Relaxed structures: GaSb/In0.1875Ga0.8125Sb on In0.1875Al0.8125Sb(001)

Each layer is strained to the substrate's lattice, and an alloy is one quasirandom cell.

Bulk In0.1875Ga0.8125Sb, strained in its (001) plane (In0.1875Ga0.8125Sb), relaxed in r2SCAN+rVV10:
{"group": "Pmm2", "cell": {"a": 8.815, "b": 8.815, "c": 12.299}, "sites": [["Ga", "1a", 0, 0, 0.0627], ["Ga", "1a", 0, 0, 0.5628], ["Ga", "1b", 0, 0.5, 0.063], ["Ga", "1b", 0, 0.5, 0.5634], ["Ga", "1c", 0.5, 0, 0.0618], ["Ga", "4i", 0.244, 0.248, 0.3104], ["Ga", "4i", 0.2445, 0.2482, 0.8146], ["In", "1c", 0.5, 0, 0.5623], ["In", "1d", 0.5, 0.5, 0.0624], ["In", "1d", 0.5, 0.5, 0.5625], ["Sb", "2e", 0.2387, 0, 0.6919], ["Sb", "2e", 0.2483, 0, 0.1853], ["Sb", "2f", 0.2386, 0.5, 0.1918], ["Sb", "2f", 0.2403, 0.5, 0.6939], ["Sb", "2g", 0, 0.2485, 0.4397], ["Sb", "2g", 0, 0.25, 0.9416], ["Sb", "2h", 0.5, 0.2403, 0.9313], ["Sb", "2h", 0.5, 0.25, 0.4241]]}

A superlattice of the two layers (44 Ga, 4 In and 48 Sb atoms), relaxed in r2SCAN:
96
Lattice="8.8148 0 0 0 8.8148 0 0 0 36.4606" pbc="T T T"
Ga 0 0 0.699
Ga 4.407 0 0.703
Ga 0 4.407 0.707
Ga 4.407 4.407 0.744
Sb 2.202 0 2.209
Sb 6.613 0 2.209
Sb 2.195 4.407 2.225
Sb 6.62 4.407 2.225
Ga 2.2 2.201 3.722
Ga 6.615 2.201 3.722
Ga 2.2 6.614 3.722
Ga 6.615 6.614 3.722
Sb 0 2.201 5.229
Sb 4.407 2.203 5.222
Sb 0 6.614 5.229
Sb 4.407 6.612 5.222
Ga 0 0 6.731
Ga 4.407 0 6.728
Ga 0 4.407 6.731
Ga 4.407 4.407 6.728
Sb 2.203 0 8.23
Sb 6.612 0 8.23
Sb 2.204 4.407 8.234
Sb 6.611 4.407 8.234
Ga 2.203 2.2 9.734
Ga 6.612 2.2 9.734
Ga 2.203 6.614 9.734
Ga 6.612 6.614 9.734
Sb 0 2.201 11.24
Sb 4.407 2.195 11.233
Sb 0 6.614 11.24
Sb 4.407 6.62 11.233
Ga 0 0 12.75
Ga 0 4.407 12.739
Ga 4.407 4.407 12.712
Ga 4.407 0 12.752
Sb 2.221 4.407 14.22
Sb 6.594 4.407 14.22
Sb 2.201 0 14.26
Sb 6.614 0 14.26
Ga 2.218 2.223 15.743
Ga 6.597 2.223 15.743
Ga 2.218 6.592 15.743
Ga 6.597 6.592 15.743
Sb 0 2.293 17.216
Sb 0 6.522 17.216
Sb 4.407 2.206 17.267
Sb 4.407 6.609 17.267
In 0 0 18.824
Ga 4.407 0 18.771
Ga 0 4.407 18.812
Ga 4.407 4.407 18.771
Sb 2.231 4.407 20.305
Sb 6.584 4.407 20.305
Sb 2.319 0 20.383
Sb 6.496 0 20.383
Ga 2.264 2.222 21.845
Ga 6.551 2.222 21.845
Ga 2.264 6.593 21.845
Ga 6.551 6.593 21.845
Sb 0 2.204 23.239
Sb 0 6.611 23.239
Sb 4.407 2.218 23.443
Sb 4.407 6.597 23.444
In 0 0 24.946
In 0 4.407 24.946
Ga 4.407 0 24.962
Ga 4.407 4.407 24.957
Sb 2.304 4.407 26.546
Sb 6.51 4.407 26.546
Sb 2.291 0 26.567
Sb 6.524 0 26.567
Ga 2.256 2.218 28.057
Ga 6.558 2.218 28.057
Ga 2.256 6.597 28.057
Ga 6.558 6.597 28.057
Sb 0 2.287 29.481
Sb 0 6.528 29.481
Sb 4.407 2.203 29.633
Sb 4.407 6.612 29.633
In 0 0 31.093
Ga 4.407 0 31.14
Ga 0 4.407 31.078
Ga 4.407 4.407 31.132
Sb 2.194 4.407 32.621
Sb 6.621 4.407 32.621
Sb 2.281 0 32.709
Sb 6.534 0 32.709
Ga 2.215 2.225 34.166
Ga 6.599 2.225 34.166
Ga 2.215 6.589 34.166
Ga 6.599 6.589 34.166
Sb 0 2.207 35.658
Sb 4.407 2.228 35.684
Sb 0 6.608 35.658
Sb 4.407 6.587 35.684
